Relaxed structures from a DFT study of 1,3-dimethylimidazol-2-ylidene adsorbed on bare α-MoO3(010)

They can include metastable forms and reference structures, such as a clean host or a free molecule. Learned potentials proposed many of the starting structures, and made any amorphous part.

A slab (C5H8Mo18N2O54), relaxed in r2SCAN+rVV10 with the first 27 atoms held:
87
Lattice="11.0355 0 0 0 11.7096 0 0 0 27" pbc="T T F"
O 2.753 3.767 5
O 6.432 3.767 5
O 10.111 3.767 5
O 2.753 7.671 5
O 6.432 7.671 5
O 10.111 7.671 5
O 2.753 11.574 5
O 6.432 11.574 5
O 10.111 11.574 5
Mo 2.754 3.602 6.657
Mo 6.432 3.602 6.657
Mo 10.111 3.602 6.657
Mo 2.754 7.505 6.657
Mo 6.432 7.505 6.657
Mo 10.111 7.505 6.657
Mo 2.754 11.409 6.657
Mo 6.432 11.409 6.657
Mo 10.111 11.409 6.657
O 2.754 1.868 6.876
O 6.432 1.868 6.876
O 10.111 1.868 6.876
O 2.754 5.771 6.876
O 6.432 5.771 6.876
O 10.111 5.771 6.876
O 2.754 9.674 6.876
O 6.432 9.674 6.876
O 10.111 9.674 6.876
O 0.915 3.877 7.208
O 4.585 3.89 7.195
O 8.274 3.894 7.183
O 0.915 7.809 7.187
O 4.591 7.798 7.19
O 8.274 7.801 7.189
O 4.585 11.696 7.153
O 8.285 11.695 7.163
O 0.912 0.032 7.3
O 6.439 0.027 9.007
O 2.703 3.881 9.043
O 6.426 3.928 9.037
O 10.146 3.892 9.011
O 2.745 7.849 9.025
O 6.437 7.801 9.029
O 10.117 7.848 9.017
O 2.784 11.677 8.955
O 10.097 11.678 8.991
O 8.286 2.03 9.312
O 0.915 5.959 9.335
Mo 0.934 0.182 9.391
O 4.575 2.012 9.354
O 4.553 5.88 9.378
O 8.305 5.887 9.375
O 0.911 9.841 9.391
O 4.609 9.813 9.371
O 8.265 9.819 9.396
Mo 4.605 0.223 9.57
Mo 8.274 0.252 9.559
O 0.912 1.895 9.636
Mo 4.584 4.109 9.589
Mo 8.267 4.117 9.581
Mo 0.899 4.221 9.577
Mo 4.596 8.039 9.582
Mo 8.272 8.043 9.584
Mo 0.914 8.054 9.584
O 4.581 0.108 11.239
O 8.288 0.178 11.234
O 8.277 3.97 11.245
O 4.593 7.908 11.247
O 4.574 3.972 11.257
O 0.852 4.112 11.251
O 0.895 7.927 11.253
O 8.298 7.908 11.253
O 1.118 11.527 11.362
H 2.534 2.053 11.622
H 10.184 10.036 11.892
C 0.709 0.319 12.462
C 2.443 2.085 12.703
C 10.053 10.276 12.943
H 2.376 3.122 13.014
N 1.227 1.388 13.102
H 3.312 1.601 13.146
H 8.994 10.404 13.145
N 10.756 11.519 13.227
H 10.471 9.469 13.544
C 0.541 1.559 14.288
C 10.641 0.583 14.365
H 0.767 2.374 14.952
H 9.89 0.381 15.107

A slab (C5H8Mo18N2O54), relaxed in r2SCAN+rVV10 with the first 27 atoms held:
87
Lattice="11.0355 0 0 0 11.7096 0 0 0 27" pbc="T T F"
O 2.753 3.767 5
O 6.432 3.767 5
O 10.111 3.767 5
O 2.753 7.671 5
O 6.432 7.671 5
O 10.111 7.671 5
O 2.753 11.574 5
O 6.432 11.574 5
O 10.111 11.574 5
Mo 2.754 3.602 6.657
Mo 6.432 3.602 6.657
Mo 10.111 3.602 6.657
Mo 2.754 7.505 6.657
Mo 6.432 7.505 6.657
Mo 10.111 7.505 6.657
Mo 2.754 11.409 6.657
Mo 6.432 11.409 6.657
Mo 10.111 11.409 6.657
O 2.754 1.868 6.876
O 6.432 1.868 6.876
O 10.111 1.868 6.876
O 2.754 5.771 6.876
O 6.432 5.771 6.876
O 10.111 5.771 6.876
O 2.754 9.674 6.876
O 6.432 9.674 6.876
O 10.111 9.674 6.876
O 0.915 3.877 7.208
O 4.586 3.89 7.194
O 8.274 3.894 7.183
O 0.915 7.809 7.187
O 4.591 7.798 7.19
O 8.274 7.801 7.189
O 4.586 11.695 7.151
O 8.286 11.695 7.164
O 0.911 0.031 7.3
O 6.438 0.027 9.007
O 2.704 3.882 9.04
O 6.425 3.929 9.038
O 10.146 3.892 9.011
O 2.746 7.849 9.024
O 6.437 7.801 9.029
O 10.117 7.847 9.017
O 2.785 11.676 8.953
O 10.096 11.678 8.996
O 8.286 2.032 9.311
O 0.915 5.959 9.334
Mo 0.935 0.186 9.391
O 4.575 2.014 9.35
O 4.553 5.88 9.378
O 8.305 5.888 9.373
O 0.909 9.84 9.393
O 4.609 9.813 9.373
O 8.265 9.819 9.399
Mo 4.604 0.226 9.57
Mo 8.273 0.255 9.559
O 0.911 1.9 9.63
Mo 4.584 4.11 9.588
Mo 8.267 4.118 9.581
Mo 0.899 4.221 9.576
Mo 4.596 8.04 9.583
Mo 8.272 8.043 9.585
Mo 0.915 8.055 9.583
O 4.577 0.115 11.239
O 8.282 0.182 11.234
O 8.277 3.972 11.244
O 0.856 4.11 11.249
O 4.593 7.907 11.247
O 4.569 3.97 11.257
O 0.898 7.923 11.252
O 8.297 7.904 11.253
O 1.152 11.537 11.361
H 2.535 2.051 11.686
H 10.178 10.04 11.807
C 0.707 0.304 12.458
C 2.411 2.086 12.763
C 10.061 10.236 12.869
N 1.198 1.367 13.128
H 2.316 3.123 13.069
H 9.003 10.332 13.093
H 3.276 1.619 13.234
N 10.741 11.483 13.189
H 10.507 9.416 13.432
C 10.59 0.526 14.337
C 0.481 1.513 14.3
H 0.682 2.319 14.982
H 9.823 0.306 15.056

A slab (C5H8Mo18N2O54), relaxed in r2SCAN+rVV10 with the first 27 atoms held:
87
Lattice="11.0355 0 0 0 11.7096 0 0 0 27" pbc="T T F"
O 2.753 3.767 5
O 6.432 3.767 5
O 10.111 3.767 5
O 2.753 7.671 5
O 6.432 7.671 5
O 10.111 7.671 5
O 2.753 11.574 5
O 6.432 11.574 5
O 10.111 11.574 5
Mo 2.754 3.602 6.657
Mo 6.432 3.602 6.657
Mo 10.111 3.602 6.657
Mo 2.754 7.505 6.657
Mo 6.432 7.505 6.657
Mo 10.111 7.505 6.657
Mo 2.754 11.409 6.657
Mo 6.432 11.409 6.657
Mo 10.111 11.409 6.657
O 2.754 1.868 6.876
O 6.432 1.868 6.876
O 10.111 1.868 6.876
O 2.754 5.771 6.876
O 6.432 5.771 6.876
O 10.111 5.771 6.876
O 2.754 9.674 6.876
O 6.432 9.674 6.876
O 10.111 9.674 6.876
O 0.914 3.877 7.209
O 4.591 3.894 7.183
O 8.279 3.89 7.195
O 0.914 7.809 7.187
O 4.591 7.801 7.189
O 8.274 7.798 7.19
O 4.579 11.696 7.163
O 8.279 11.696 7.152
O 0.917 0.031 7.3
O 6.425 0.028 9.005
O 2.719 3.893 9.011
O 6.438 3.929 9.036
O 10.161 3.882 9.045
O 2.747 7.849 9.017
O 6.428 7.802 9.028
O 10.12 7.85 9.025
O 2.767 11.679 8.991
O 10.08 11.678 8.954
O 4.578 2.03 9.313
O 0.914 5.96 9.336
Mo 0.894 0.182 9.391
O 8.289 2.013 9.356
O 4.559 5.888 9.375
O 8.311 5.881 9.375
O 0.918 9.842 9.395
O 4.599 9.82 9.395
O 8.255 9.813 9.368
Mo 8.258 0.223 9.569
Mo 4.59 0.252 9.559
O 0.918 1.896 9.635
Mo 4.597 4.117 9.581
Mo 8.279 4.111 9.587
Mo 0.931 4.221 9.577
Mo 4.593 8.044 9.585
Mo 8.269 8.04 9.581
Mo 0.915 8.055 9.586
O 8.28 0.104 11.237
O 4.578 0.177 11.233
O 4.588 3.971 11.245
O 8.272 7.909 11.245
O 8.285 3.976 11.256
O 0.978 4.112 11.251
O 0.933 7.927 11.254
O 4.567 7.91 11.253
O 0.7 11.532 11.363
H 10.301 2.057 11.587
H 2.695 10.072 11.922
C 1.099 0.344 12.458
C 10.385 2.1 12.668
H 10.442 3.14 12.972
C 2.799 10.321 12.973
N 0.569 1.417 13.081
H 9.518 1.612 13.111
H 3.853 10.45 13.2
N 2.09 11.565 13.233
H 2.367 9.518 13.571
C 1.251 1.614 14.266
C 2.194 0.647 14.36
H 1.016 2.437 14.916
H 2.945 0.464 15.107

A slab (C5H8Mo18N2O54), relaxed in r2SCAN+rVV10 with the first 27 atoms held:
87
Lattice="11.0355 0 0 0 11.7096 0 0 0 27" pbc="T T F"
O 2.753 3.767 5
O 6.432 3.767 5
O 10.111 3.767 5
O 2.753 7.671 5
O 6.432 7.671 5
O 10.111 7.671 5
O 2.753 11.574 5
O 6.432 11.574 5
O 10.111 11.574 5
Mo 2.754 3.602 6.657
Mo 6.432 3.602 6.657
Mo 10.111 3.602 6.657
Mo 2.754 7.505 6.657
Mo 6.432 7.505 6.657
Mo 10.111 7.505 6.657
Mo 2.754 11.409 6.657
Mo 6.432 11.409 6.657
Mo 10.111 11.409 6.657
O 2.754 1.868 6.876
O 6.432 1.868 6.876
O 10.111 1.868 6.876
O 2.754 5.771 6.876
O 6.432 5.771 6.876
O 10.111 5.771 6.876
O 2.754 9.674 6.876
O 6.432 9.674 6.876
O 10.111 9.674 6.876
O 4.587 11.705 7.135
O 0.915 3.875 7.223
O 4.585 3.895 7.194
O 8.274 3.899 7.182
O 0.915 7.793 7.2
O 4.591 7.803 7.184
O 8.274 7.807 7.185
O 8.287 11.704 7.158
O 0.909 0.014 7.294
O 6.436 0.016 8.973
O 2.737 3.885 9.039
O 6.425 3.922 9.027
O 10.113 3.893 9.011
O 6.435 7.777 9.011
O 2.78 7.859 9.023
O 10.083 7.858 9.021
O 2.854 11.671 8.978
O 10.031 11.674 9.052
O 8.254 2.048 9.305
Mo 0.948 0.104 9.387
O 4.608 2.028 9.351
O 0.914 5.924 9.381
O 4.575 5.909 9.358
O 8.283 5.915 9.35
O 0.91 9.833 9.368
O 4.665 9.835 9.376
O 8.207 9.839 9.406
O 0.916 1.859 9.506
Mo 4.619 0.276 9.579
Mo 8.259 0.306 9.569
Mo 0.899 4.15 9.57
Mo 4.582 4.167 9.574
Mo 8.267 4.173 9.564
Mo 0.916 7.977 9.597
Mo 4.598 8.087 9.57
Mo 8.267 8.089 9.572
O 4.61 0.141 11.249
O 8.22 0.215 11.245
O 0.856 3.999 11.236
O 4.559 4.01 11.242
O 8.287 4.011 11.228
O 4.583 7.917 11.233
O 8.302 7.907 11.238
O 0.908 7.91 11.263
O 1.276 11.562 11.373
H 10.181 10.079 11.618
H 2.584 2.04 11.826
C 0.735 0.287 12.443
C 10.08 10.2 12.693
C 2.387 2.079 12.893
H 9.025 10.242 12.943
N 10.717 11.448 13.085
N 1.169 1.335 13.175
H 2.251 3.115 13.187
H 10.566 9.36 13.188
H 3.228 1.633 13.424
C 10.479 0.463 14.236
C 0.366 1.452 14.293
H 9.659 0.224 14.89
H 0.509 2.243 15.007
